Relaxed structures from a DFT study of these cases:
- an O vacancy with added S near the interface of amorphous HfO2 on amorphous InGa3Zn2O8
- an O vacancy near the interface of amorphous HfO2 on amorphous InGa3Zn2O8

They can include metastable forms and reference structures, such as a clean host or a free molecule. Learned potentials proposed many of the starting structures, and made any amorphous part.

A periodic cell (Ga30Hf40In10O159SZn20, charge +3, net moment 1 μB), relaxed in r2SCAN:
260
Lattice="11 0 0 0 11 0 0 0 25.96" pbc="T T T"
Ga 0.879 4.839 0.207
O 0.598 1.273 0.379
Ga 1.833 9.293 0.552
O 4.528 5.702 0.702
O 0.658 7.896 0.725
O 4.311 10.954 0.673
O 10.248 5.789 0.932
O 3.491 8.424 0.922
Zn 4.765 1.871 0.98
In 9.73 2.399 1.105
O 7.646 9.924 1.338
Zn 7.257 0.824 1.722
O 1.829 5.471 1.709
O 7.207 5.842 1.657
Zn 7.102 7.931 1.812
In 9.749 9.819 1.851
O 0.995 10.289 1.906
Ga 1.39 1.249 2.116
O 6.213 2.583 2.138
Zn 5.738 4.546 2.058
Ga 4.515 9.734 2.111
O 3.145 1.985 2.154
Ga 0.492 6.747 2.269
O 9.101 7.774 2.297
O 0.59 2.996 2.378
O 9.308 0.832 2.495
Ga 8.897 5.542 2.504
In 3.459 6.736 2.471
O 8.881 3.672 2.554
Zn 2.638 3.799 2.691
O 5.248 8.032 2.861
O 5.765 0.017 3.007
O 1.68 7.825 3.173
O 4.262 4.864 3.353
O 3.321 10.128 3.456
Zn 7.551 2.802 3.624
O 10.57 5.756 3.555
Zn 4.057 0.974 3.666
Ga 1.475 9.637 3.706
Ga 0.183 4.034 3.881
O 1.157 0.709 4.023
O 10.312 9.613 4.011
O 8.121 6.045 4.222
In 10.079 0.772 4.511
In 9.1 7.892 4.465
Ga 6.756 10.591 4.472
O 1.914 4.255 4.562
Ga 5.499 7.824 4.707
O 7.137 8.829 4.679
O 3.484 6.864 4.845
O 8.019 0.921 4.948
O 10.249 2.922 5.014
O 6.619 3.51 5.098
Ga 3.501 5.009 5.139
O 3.695 1.891 5.252
Ga 7.213 5.157 5.503
O 1.653 9.37 5.588
O 5.878 6.378 5.736
O 5.893 0.152 6.003
In 1.928 1.105 5.968
Ga 2.793 8.048 6.042
Zn 5.088 2.808 6.124
O 9.768 7.84 6.441
O 4.603 8.634 6.351
O 10.822 0.275 6.559
Zn 0.015 9.283 6.649
Ga 7.47 1.013 6.771
Ga 10.504 3.314 6.782
O 4.108 4.45 6.814
Ga 4.763 10.31 7.138
O 1.137 2.588 7.236
O 7.926 5.184 7.227
O 10.492 5.072 7.261
Zn 5.653 7.163 7.441
O 3.068 10.982 7.433
O 9.135 2.242 7.548
O 6.319 2.244 7.558
Ga 9.091 6.598 7.615
O 2.059 7.469 7.64
O 8.328 10.68 7.815
Zn 0.97 5.907 7.916
Ga 9.944 0.563 8.216
O 7.39 7.589 8.276
In 7.734 3.552 8.533
Ga 4.266 4.585 8.701
O 0.403 9.792 8.677
O 5.786 10.329 8.663
Zn 1.891 2.393 8.905
O 4.546 6.573 8.948
Ga 7.441 9.353 8.89
Ga 2.216 10.258 8.902
Zn 5.547 1.402 9.181
O 3.824 2.807 9.208
O 10.184 6.912 9.187
O 2.314 5.401 9.313
Ga 2.823 7.346 9.386
O 6.07 4.542 9.52
O 3.487 9.105 9.569
O 2.092 0.689 10.024
O 7.306 1.901 9.974
Ga 10.72 8.663 10.022
O 9.958 0.918 10.059
O 8.922 9.29 10.191
O 8.954 4.125 10.326
In 6.306 6.533 10.255
O 0.934 2.975 10.53
Ga 9.575 5.858 10.623
O 1.359 7.8 10.613
O 6.384 8.731 10.573
Ga 4.838 9.819 10.729
O 4.961 0.649 10.867
Ga 1.647 4.614 10.851
Ga 8.35 0.768 10.997
Zn 0.569 0.464 11.138
In 3.437 1.975 11.224
O 8.146 6.769 11.246
Zn 7.381 3.365 11.271
O 3.289 4.107 11.579
O 0.091 5.331 11.566
Ga 7.932 8.72 11.733
In 10.271 3.058 11.936
O 0.133 9.658 11.873
O 5.114 6.525 12.033
O 7.76 10.604 12.289
O 4.345 9.266 12.424
O 8.335 2.038 12.457
Ga 1.157 8.131 12.505
S 6.028 4.213 12.727
Ga 3.789 5.434 12.69
O 0.051 1.323 12.832
O 2.892 1.022 12.96
O 2.228 6.473 12.97
O 10.587 7.396 13.246
Zn 5.601 8.04 13.261
O 1.217 3.688 13.404
O 7.507 8.217 13.441
O 9.574 4.263 13.547
Zn 10.404 10.509 13.483
Hf 0.227 5.5 13.721
Zn 3.377 10.244 13.691
Hf 7.482 0.823 14.102
O 6.761 4.537 14.086
Hf 1.615 1.928 14.188
O 1.95 8.728 14.185
O 4.062 5.329 14.547
Zn 8.907 7.564 14.498
O 9.013 10.777 14.829
O 5.843 2.046 14.886
O 0.611 0.087 15.043
Hf 3.022 7.127 14.955
O 4.873 7.977 15.071
O 6.17 10.572 15.197
O 8.587 2.225 15.283
O 9.765 5.976 15.281
O 3.315 2.55 15.391
Hf 8.615 4.233 15.366
O 1.416 5.809 15.403
Hf 5.09 3.858 15.456
O 3.155 10.672 15.57
O 0.677 2.438 16.009
Hf 4.724 0.749 16.242
Hf 10.081 1.099 16.157
O 7.858 7.771 16.293
Hf 1.361 9.623 16.327
Hf 6.172 8.925 16.42
O 6.888 4.686 16.478
O 2.621 7.926 16.722
O 10.836 8.01 16.674
Hf 0.097 5.982 16.909
O 9.85 4.276 17.021
Hf 2.273 3.006 17.212
O 4.359 3.938 17.288
O 10.425 10.448 17.345
O 6.09 1.389 17.655
O 4.919 9.996 17.674
O 5.414 7.449 17.758
Hf 9.159 8.638 17.751
O 3.574 1.596 17.887
O 1.608 4.756 17.933
O 7.571 9.885 17.876
O 9.57 1.756 18
Hf 6.763 6.035 17.986
O 2.154 10.134 18.03
Hf 3.544 8.301 18.52
O 1.196 2.033 18.671
O 8.355 6.961 18.762
Hf 5.289 2.885 18.889
Hf 10.391 3.487 18.914
O 10.737 5.907 18.924
O 1.625 7.764 19.221
Hf 6.526 0.12 19.314
Hf 10.099 0.261 19.336
O 5.978 4.882 19.314
Hf 2.741 0.544 19.456
O 3.686 6.426 19.538
O 10.099 9.016 19.493
O 8.807 4.373 19.822
O 6.981 2.217 19.874
Hf 1.687 5.796 19.878
O 4.736 1.03 20.05
O 3.44 9.585 20.148
O 0.846 10.921 20.313
O 8.353 10.935 20.273
O 4.15 3.468 20.438
O 9.977 2.029 20.486
O 0.672 4.022 20.464
Hf 9.444 6.256 20.483
Hf 0.871 8.894 20.71
O 6.207 9.744 20.914
Hf 4.624 5.356 21.14
O 2.452 1.66 21.221
O 0.282 6.863 21.305
Hf 7.77 3.32 21.374
O 8.229 7.605 21.392
Hf 0.622 2.277 21.602
O 2.59 5.661 21.704
O 6.566 4.902 21.842
O 5.296 7.183 21.941
Hf 4.453 9.101 21.918
Hf 8.136 9.587 21.86
O 10.287 9.528 22.008
Hf 4.279 2.071 22.092
O 9.012 5.238 22.23
O 2.315 8.476 22.163
O 6.294 2.212 22.525
O 4.309 0.007 22.566
O 4.215 4.032 22.896
Hf 7.174 6.606 22.886
O 8.756 2.707 23.048
Hf 1.65 6.783 23.116
O 0.506 3.452 23.194
O 0.465 0.914 23.265
O 7.163 8.653 23.463
O 8.668 10.7 23.551
Hf 10.678 10.166 23.852
Hf 9.657 4.34 23.956
O 0.306 8.202 23.971
O 4.314 8.922 24.042
O 3.205 1.728 24.069
Hf 7.142 2.148 24.442
O 5.822 5.938 24.426
O 3.128 6.365 24.395
O 0.324 5.77 24.499
O 8.597 6.384 24.507
Hf 3.929 10.857 24.595
O 6.082 0.28 24.704
Hf 1.288 2.173 24.706
Hf 4.15 4.457 24.822
O 1.927 10.263 24.965
O 8.049 3.862 25.147
Hf 7.481 9.915 25.175
O 5.431 2.98 25.396
Hf 10.189 7.326 25.405
Hf 4.661 7.434 25.373
O 2.344 3.818 25.508
O 10.699 3.466 25.564
O 9.599 9.355 25.57
Zn 7.233 5.483 25.761
O 8.232 1.202 25.911
O 6.372 8.274 25.942

A periodic cell (Ga30Hf40In10O159SZn20, charge +3, net moment 1 μB), relaxed in r2SCAN:
260
Lattice="11 0 0 0 11 0 0 0 25.96" pbc="T T T"
Ga 0.882 4.842 0.204
O 0.609 1.28 0.387
Ga 1.834 9.301 0.561
O 4.533 5.703 0.699
O 0.651 7.911 0.732
O 4.308 10.959 0.673
O 10.251 5.797 0.933
O 3.494 8.428 0.922
Zn 4.766 1.875 0.983
In 9.739 2.402 1.113
O 7.649 9.929 1.332
Zn 7.26 0.829 1.716
O 1.832 5.47 1.709
O 7.209 5.845 1.66
Zn 7.097 7.935 1.815
In 9.752 9.819 1.857
O 1.001 10.294 1.923
Ga 1.397 1.248 2.128
O 6.214 2.592 2.135
Zn 5.735 4.554 2.062
Ga 4.51 9.742 2.116
O 3.15 1.988 2.166
Ga 0.498 6.751 2.269
O 9.092 7.781 2.308
O 0.59 2.991 2.392
O 9.311 0.834 2.499
Ga 8.9 5.55 2.51
In 3.462 6.736 2.474
O 8.884 3.678 2.559
Zn 2.644 3.802 2.704
O 5.24 8.037 2.87
O 5.765 0.027 3.002
O 1.69 7.829 3.167
O 4.261 4.873 3.366
O 3.326 10.136 3.473
Zn 7.544 2.817 3.623
O 10.577 5.76 3.555
Zn 4.062 0.983 3.684
Ga 1.484 9.633 3.728
Ga 0.186 4.04 3.887
O 1.162 0.708 4.043
O 10.305 9.62 4.025
O 8.132 6.045 4.234
In 10.079 0.783 4.516
In 9.081 7.906 4.474
Ga 6.753 10.6 4.469
O 1.917 4.244 4.573
Ga 5.471 7.836 4.721
O 7.118 8.838 4.687
O 3.468 6.859 4.869
O 8.015 0.931 4.95
O 10.251 2.937 5.029
O 6.611 3.526 5.097
Ga 3.494 5.01 5.166
O 3.698 1.918 5.262
Ga 7.209 5.169 5.51
O 1.633 9.327 5.607
O 5.876 6.39 5.74
O 5.881 0.162 5.995
In 1.924 1.152 5.979
Zn 5.082 2.844 6.146
Ga 2.763 8.009 6.093
O 4.58 8.628 6.37
O 9.731 7.866 6.457
O 10.816 0.304 6.568
Zn 10.984 9.31 6.64
Ga 7.454 1.027 6.766
Ga 10.5 3.341 6.794
O 4.104 4.475 6.862
Ga 4.746 10.316 7.125
O 7.91 5.201 7.244
O 1.134 2.62 7.257
O 10.492 5.089 7.306
Zn 5.641 7.161 7.45
O 3.049 10.985 7.42
O 6.327 2.269 7.554
O 9.141 2.27 7.572
Ga 9.098 6.601 7.623
O 2.05 7.416 7.694
O 8.319 10.716 7.828
Zn 0.941 5.867 8.12
Ga 9.939 0.589 8.236
O 7.373 7.605 8.3
In 7.739 3.57 8.553
O 5.774 10.36 8.646
O 0.374 9.832 8.677
Ga 4.251 4.592 8.776
Zn 1.891 2.423 8.923
Ga 7.43 9.383 8.89
Ga 2.205 10.252 8.891
O 4.556 6.565 8.976
Zn 5.512 1.413 9.162
O 3.837 2.791 9.196
O 10.196 6.922 9.197
Ga 2.826 7.338 9.429
O 2.328 5.395 9.488
O 6.093 4.554 9.621
O 3.487 9.104 9.562
O 2.076 0.672 10.016
O 7.217 2.002 10.005
Ga 10.707 8.69 10.015
O 9.913 1.015 10.091
O 8.93 9.331 10.17
In 6.335 6.593 10.258
O 8.887 4.183 10.38
O 1.055 2.942 10.614
O 1.338 7.845 10.61
O 6.39 8.79 10.578
Ga 9.589 5.901 10.661
Ga 4.817 9.829 10.736
O 4.959 0.652 10.873
Ga 8.274 0.897 11.012
Zn 0.55 0.493 11.141
Ga 1.759 4.55 11.1
In 3.423 1.951 11.223
O 8.174 6.858 11.242
Zn 7.118 3.529 11.261
O 3.568 4.092 11.566
O 0.065 5.246 11.574
Ga 7.953 8.804 11.726
In 10.18 3.073 11.829
O 0.122 9.69 11.895
O 5.23 6.548 12.069
O 7.758 10.683 12.27
O 4.316 9.273 12.423
O 8.222 2.157 12.471
Ga 1.143 8.141 12.493
Ga 3.891 5.49 12.659
O 0.018 1.402 12.821
O 2.284 6.476 12.9
O 2.835 1.012 12.961
O 1.518 3.803 13.245
S 6.56 4.547 13.202
O 10.599 7.323 13.17
Zn 5.632 8.104 13.255
O 7.533 8.359 13.451
Zn 10.419 10.548 13.49
O 9.933 3.989 13.745
Hf 0.315 5.483 13.721
Zn 3.338 10.253 13.683
O 7.731 5.408 13.757
Hf 7.471 0.855 14.101
Hf 1.581 2.033 14.113
O 1.929 8.703 14.179
Zn 8.832 7.418 14.402
O 4.077 5.316 14.51
O 5.794 2.038 14.819
O 9.026 10.81 14.807
Hf 3.053 7.136 14.935
O 0.641 0.109 15.045
O 4.901 7.966 15.059
O 6.181 10.579 15.204
O 8.525 2.214 15.335
O 9.861 5.984 15.256
O 3.286 2.504 15.38
Hf 5.028 3.815 15.429
Hf 8.711 4.225 15.369
O 1.485 5.794 15.404
O 3.189 10.596 15.579
O 0.647 2.506 15.945
Hf 10.084 1.099 16.134
Hf 4.713 0.722 16.232
O 6.832 4.678 16.248
O 7.839 7.694 16.298
Hf 1.368 9.62 16.315
Hf 6.193 8.923 16.413
O 2.641 7.907 16.71
O 10.868 8.008 16.689
Hf 0.142 5.994 16.906
O 9.818 4.34 17.066
Hf 2.256 2.974 17.195
O 4.321 3.916 17.263
O 10.427 10.448 17.324
O 6.092 1.384 17.629
O 5.426 7.428 17.737
Hf 9.167 8.608 17.738
O 4.94 9.981 17.68
Hf 6.796 6.024 17.846
O 7.587 9.864 17.847
O 3.569 1.571 17.873
O 1.59 4.717 17.937
O 9.583 1.766 17.982
O 2.163 10.11 18.026
Hf 3.56 8.282 18.509
O 1.18 1.991 18.632
O 8.352 6.928 18.737
Hf 5.302 2.882 18.861
Hf 10.415 3.483 18.913
O 10.756 5.919 18.928
O 6.047 4.843 19.178
O 1.649 7.75 19.223
Hf 6.533 0.113 19.294
Hf 10.119 0.259 19.308
Hf 2.757 0.518 19.448
O 3.7 6.392 19.517
O 10.108 8.993 19.473
O 8.846 4.356 19.847
O 6.99 2.2 19.862
Hf 1.693 5.781 19.88
O 4.746 1.023 20.037
O 3.466 9.57 20.136
O 8.369 10.918 20.238
O 0.859 10.903 20.304
O 4.189 3.476 20.423
O 10 2.011 20.474
O 0.702 4 20.459
Hf 9.438 6.257 20.468
Hf 0.868 8.879 20.701
O 6.216 9.755 20.909
Hf 4.624 5.364 21.129
O 2.462 1.666 21.194
O 0.285 6.852 21.306
Hf 7.766 3.315 21.357
O 8.226 7.613 21.374
Hf 0.629 2.261 21.605
O 2.603 5.667 21.704
O 6.569 4.912 21.787
Hf 8.139 9.592 21.847
O 5.298 7.187 21.932
Hf 4.463 9.105 21.914
O 10.288 9.523 22
Hf 4.287 2.071 22.078
O 9 5.264 22.24
O 2.318 8.479 22.155
O 6.296 2.215 22.52
O 4.312 0.011 22.561
O 4.22 4.034 22.886
Hf 7.183 6.608 22.873
O 8.76 2.711 23.032
Hf 1.653 6.789 23.114
O 0.505 3.447 23.191
O 0.474 0.909 23.265
O 7.167 8.652 23.453
O 8.67 10.702 23.544
Hf 10.678 10.164 23.844
Hf 9.659 4.342 23.946
O 0.314 8.205 23.97
O 4.318 8.925 24.04
O 3.204 1.731 24.059
Hf 7.146 2.151 24.438
O 5.824 5.939 24.414
O 3.13 6.367 24.393
O 0.326 5.773 24.495
O 8.594 6.399 24.511
Hf 3.931 10.861 24.592
O 6.088 0.28 24.705
Hf 1.291 2.175 24.709
Hf 4.156 4.457 24.813
O 1.932 10.267 24.97
O 8.043 3.875 25.125
Hf 7.484 9.91 25.168
O 5.431 2.977 25.391
Hf 10.191 7.327 25.402
Hf 4.662 7.436 25.371
O 2.347 3.821 25.503
O 10.698 3.471 25.564
O 9.6 9.357 25.565
Zn 7.235 5.494 25.76
O 8.239 1.218 25.911
O 6.376 8.271 25.939

A periodic cell (Ga30Hf40In10O159SZn20, charge +2), relaxed in r2SCAN:
260
Lattice="11 0 0 0 11 0 0 0 25.96" pbc="T T T"
Ga 0.894 4.822 0.22
O 0.621 1.282 0.403
Ga 1.844 9.292 0.57
O 4.546 5.686 0.694
O 0.667 7.897 0.729
O 4.323 10.958 0.665
O 10.266 5.786 0.939
O 3.508 8.422 0.916
Zn 4.773 1.872 1
In 9.735 2.417 1.132
O 7.654 9.921 1.324
Zn 7.27 0.827 1.725
O 1.849 5.477 1.709
O 7.22 5.846 1.673
Zn 7.108 7.935 1.819
In 9.754 9.824 1.856
O 1 10.297 1.915
Ga 1.397 1.269 2.141
O 6.223 2.603 2.139
Zn 5.741 4.558 2.072
Ga 4.529 9.755 2.114
O 3.155 2.001 2.17
Ga 0.503 6.747 2.274
O 9.098 7.776 2.321
O 0.589 3.017 2.398
O 9.305 0.841 2.498
In 3.466 6.757 2.481
O 8.879 3.685 2.587
Ga 8.896 5.558 2.553
Zn 2.655 3.815 2.717
O 5.259 8.056 2.861
O 5.772 0.043 3.009
O 1.685 7.845 3.166
O 4.268 4.904 3.367
O 3.325 10.144 3.452
O 10.581 5.765 3.562
Zn 4.046 0.983 3.706
Zn 7.535 2.823 3.656
Ga 1.471 9.662 3.716
Ga 0.19 4.049 3.917
O 1.161 0.739 4.035
O 10.298 9.648 4.004
O 8.136 6.065 4.277
In 10.074 0.801 4.528
In 9.084 7.939 4.487
Ga 6.753 10.658 4.502
O 1.928 4.285 4.568
Ga 5.492 7.88 4.715
O 7.127 8.892 4.689
O 8.008 1.005 4.95
O 3.479 6.91 4.858
O 10.285 2.938 5.066
O 6.597 3.563 5.113
Ga 3.504 5.057 5.159
O 3.675 1.96 5.252
Ga 7.206 5.194 5.57
O 1.625 9.402 5.582
O 5.874 6.436 5.743
O 5.868 0.267 5.994
In 1.888 1.236 5.998
Ga 2.78 8.103 6.049
Zn 5.073 2.856 6.159
O 4.585 8.726 6.322
O 9.747 7.921 6.452
O 10.797 0.348 6.57
Zn 0.016 9.353 6.689
Ga 7.461 1.144 6.791
Ga 10.477 3.371 6.849
O 4.091 4.498 6.835
Ga 4.731 10.406 7.123
O 10.469 5.162 7.182
O 1.117 2.655 7.323
O 7.879 5.231 7.311
O 3.032 0.072 7.43
Zn 5.625 7.258 7.433
O 6.296 2.333 7.609
O 9.083 2.328 7.603
Ga 9.056 6.665 7.61
O 2.012 7.559 7.633
O 8.299 10.779 7.801
Zn 0.924 5.991 7.907
O 7.359 7.694 8.243
Ga 9.914 0.638 8.251
O 5.758 10.432 8.633
In 7.67 3.625 8.72
Ga 4.223 4.678 8.726
O 0.365 9.92 8.698
O 4.507 6.68 8.912
Ga 7.406 9.455 8.876
Ga 2.19 10.403 8.94
Zn 1.914 2.473 9.019
O 10.182 6.982 9.143
Zn 5.458 1.474 9.206
O 3.827 2.913 9.324
O 2.298 5.487 9.284
Ga 2.784 7.436 9.381
O 3.443 9.198 9.549
O 5.977 4.64 9.612
Ga 10.68 8.741 10.012
O 2.071 0.803 10.09
O 9.854 1.036 10.101
O 7.123 2.081 10.136
O 8.889 9.399 10.145
In 6.293 6.638 10.218
O 0.675 3.188 10.354
O 8.859 4.243 10.38
Ga 9.527 5.943 10.582
O 1.322 7.868 10.594
O 6.333 8.836 10.558
Ga 1.499 4.752 10.785
Ga 4.759 9.86 10.756
O 4.924 0.665 10.897
Ga 8.23 0.917 11.022
O 8.156 6.974 11.121
Zn 0.539 0.52 11.15
In 3.67 2.174 11.478
O 0.013 5.499 11.576
Zn 6.814 3.366 11.707
O 2.916 4.165 11.735
Ga 7.896 8.818 11.706
In 10.114 3.085 11.79
O 0.081 9.682 11.846
O 5.147 6.494 11.959
O 7.775 10.667 12.287
O 4.254 9.278 12.429
O 8.159 2.111 12.54
Ga 4.278 5.04 12.536
Ga 1.085 8.165 12.514
O 5.144 3.371 12.713
O 10.833 1.317 12.785
O 2.688 1.031 12.918
O 2.062 6.55 13.008
Zn 5.536 8.01 13.166
S 7.708 5.088 13.289
O 10.468 7.487 13.31
O 0.713 3.644 13.437
O 9.278 4.4 13.383
O 7.421 8.332 13.422
Zn 10.268 10.458 13.438
Hf 0.296 5.608 13.688
Zn 3.275 10.297 13.655
Hf 7.454 0.804 14.106
Hf 1.389 1.902 14.13
O 1.917 8.77 14.21
O 4.194 5.354 14.389
Zn 8.748 7.352 14.358
Hf 3.035 7.058 14.811
O 8.955 10.729 14.855
O 0.545 0.053 14.993
O 5.813 1.902 14.959
O 4.883 7.928 15.014
O 3.091 2.715 15.191
Hf 4.923 3.683 15.233
O 6.196 10.457 15.188
O 8.591 2.195 15.287
O 9.892 5.833 15.267
O 1.509 5.732 15.407
Hf 8.627 4.167 15.48
O 3.117 10.731 15.554
O 0.59 2.372 16.035
Hf 10.038 0.994 16.171
Hf 4.8 0.536 16.297
O 6.828 4.604 16.282
O 7.878 7.584 16.268
Hf 6.212 8.771 16.318
Hf 1.39 9.564 16.257
O 2.655 7.875 16.637
O 10.874 7.922 16.696
Hf 0.158 5.918 16.896
Hf 2.279 2.913 17.139
O 4.359 3.78 17.145
O 9.785 4.282 17.138
O 10.443 10.359 17.345
O 4.936 9.854 17.576
O 6.148 1.274 17.681
O 5.431 7.34 17.7
Hf 9.176 8.525 17.744
O 3.594 1.508 17.824
O 1.59 4.617 17.938
Hf 6.788 5.94 17.853
O 7.592 9.764 17.869
O 9.568 1.682 18.019
O 2.201 10.042 17.989
Hf 3.557 8.217 18.443
O 1.216 1.916 18.642
O 8.35 6.846 18.74
Hf 5.307 2.807 18.821
Hf 10.461 3.396 18.918
O 10.782 5.867 18.933
O 6.032 4.767 19.183
O 1.666 7.687 19.208
Hf 6.588 0.059 19.327
Hf 10.152 0.178 19.322
Hf 2.762 0.459 19.414
O 3.706 6.309 19.481
O 10.106 8.91 19.489
O 6.995 2.151 19.878
O 8.889 4.278 19.874
Hf 1.712 5.718 19.868
O 4.755 0.959 20.011
O 3.519 9.497 20.096
O 0.901 10.805 20.282
O 8.404 10.872 20.266
O 4.199 3.41 20.4
O 10.054 1.93 20.488
O 0.732 3.944 20.469
Hf 9.453 6.194 20.458
Hf 0.881 8.799 20.693
O 6.248 9.709 20.932
Hf 4.637 5.306 21.102
O 2.476 1.592 21.191
O 0.299 6.79 21.313
Hf 7.771 3.271 21.363
O 8.247 7.561 21.374
Hf 0.662 2.222 21.62
O 2.624 5.626 21.694
O 6.579 4.867 21.78
O 5.31 7.137 21.911
Hf 4.476 9.057 21.891
Hf 8.169 9.534 21.86
O 10.316 9.483 22.002
Hf 4.298 2.021 22.059
O 2.336 8.429 22.141
O 9.003 5.229 22.25
O 6.303 2.169 22.526
O 4.321 10.966 22.549
O 4.231 3.988 22.872
Hf 7.197 6.562 22.869
O 8.766 2.679 23.042
Hf 1.668 6.743 23.108
O 0.518 3.418 23.201
O 0.487 0.88 23.28
O 7.19 8.604 23.459
O 8.694 10.657 23.547
Hf 10.703 10.127 23.846
O 3.214 1.696 24.05
Hf 9.669 4.314 23.952
O 0.341 8.171 23.97
O 4.328 8.89 24.032
Hf 7.15 2.127 24.445
O 5.84 5.906 24.412
O 3.15 6.332 24.383
O 0.342 5.742 24.497
O 8.611 6.37 24.515
Hf 3.946 10.828 24.582
O 6.103 0.245 24.694
Hf 1.306 2.153 24.721
Hf 4.17 4.43 24.799
O 1.941 10.247 24.972
O 8.05 3.855 25.133
Hf 7.499 9.88 25.165
O 5.439 2.95 25.388
Hf 10.211 7.299 25.404
Hf 4.674 7.408 25.372
O 2.362 3.801 25.505
O 10.707 3.456 25.574
O 9.618 9.33 25.568
Zn 7.253 5.479 25.774
O 8.247 1.205 25.915
O 6.388 8.246 25.937
